Relaxed structures: Sr3PBi

In Sr3PBi, every Sr atom was replaced by Ca, Ba or Eu. Each began in the structure of Sr3PBi, and the atoms and the lattice relaxed within its symmetry.

Ca3PBi (P-6m2), unstable to distortion according to a learned potential, relaxed in PBE:
{"group": "P-6m2", "cell": {"a": 4.853, "c": 9.017}, "sites": [["Bi", "1a", 0, 0, 0], ["Ca", "1d", "1/3", "2/3", 0.5], ["Ca", "2i", "2/3", "1/3", 0.1872], ["P", "1f", "2/3", "1/3", 0.5]]}

Ca3PBi (P-6m2), held on the lattice of Sr3PBi, relaxed in PBE:
{"group": "P-6m2", "cell": {"a": 5.119, "c": 9.574}, "sites": [["Bi", "1a", 0, 0, 0], ["Ca", "1d", "1/3", "2/3", 0.5], ["Ca", "2i", "2/3", "1/3", 0.1874], ["P", "1f", "2/3", "1/3", 0.5]]}
